Orthorhombic Be2Ag4SiGeSe8 from first principles

Be2Ag4SiGeSe8 was modelled from BeCu2SiTe4 (I-42m; itself a constructed crystal) by replacing Cu by Ag, then replacing 50% of the Si by Ge in an ordered pattern, then replacing Te by Se.

We optimised the atoms and lattice with plane-wave r2SCAN in VASP, keeping the symmetry. We then ran the hybrid HSE06 (VASP) on the result. For comparison we relaxed it with PBEsol (VASP).

Computing times, on virtual CPUs of a shared AMD EPYC server
Method | k-points | One run
r2SCAN (VASP) | 5×5×4 | not given
r2SCAN (GPAW) | 5×5×4 | 12 min on 8 CPUs
PBEsol (VASP) | 5×5×4 | not given
LAK (VASP) | 5×5×4 | not given
MS1 (VASP) | 5×5×4 | not given
HSE06 (VASP) | 6×6×4 | not given
One run is the wall time to compute the 16-atom cell from scratch, at fixed geometry with those k-points, plus any analysis of its bands, orbitals and charges, which differs between methods. HSE06 (VASP) takes its exact exchange from every second k-point along each axis.

data_Be2Ag4SiGeSe8
_symmetry_space_group_name_H-M 'Amm2'
_symmetry_Int_Tables_number 38
_cell_length_a 7.559
_cell_length_b 7.556
_cell_length_c 12.729
_cell_angle_alpha 90
_cell_angle_beta 90
_cell_angle_gamma 90
loop_
_atom_site_label
_atom_site_fract_x
_atom_site_fract_y
_atom_site_fract_z
Be1 0 0 0.9963
Be2 0.5 0 0.5037
Ge1 0 0 0.5006
Si1 0.5 0 0.9995
Ag1 0.2561 0.2435 0.25
Se1 0 0.2577 0.3913
Se2 0.5 0.2466 0.3985
Se3 0.2589 0 0.609
Se4 0.2477 0 0.1012

Be has 4 Se at 2.26 to 2.30 Å; Si has 4 Se at 2.31 Å; Ag has 4 Se at 2.64 Å.

At 0 K, the machine-learned potential PET-MAD-S 1.6 finds no imaginary vibration at the zone centre.

Method | Band gap (eV) | Formation energy (eV/atom) | Volume per atom (Å³) | Harmonic-mean electron mass (m_e)
r2SCAN | 0.44 | −0.388 | 22.72 | 0.150
HSE06 | 1.07 | n/a | n/a | n/a
PBEsol | 0.00 | −0.287 | 22.18 | n/a

In r2SCAN the gap is direct; the valence edge is mainly Se p and Ag d.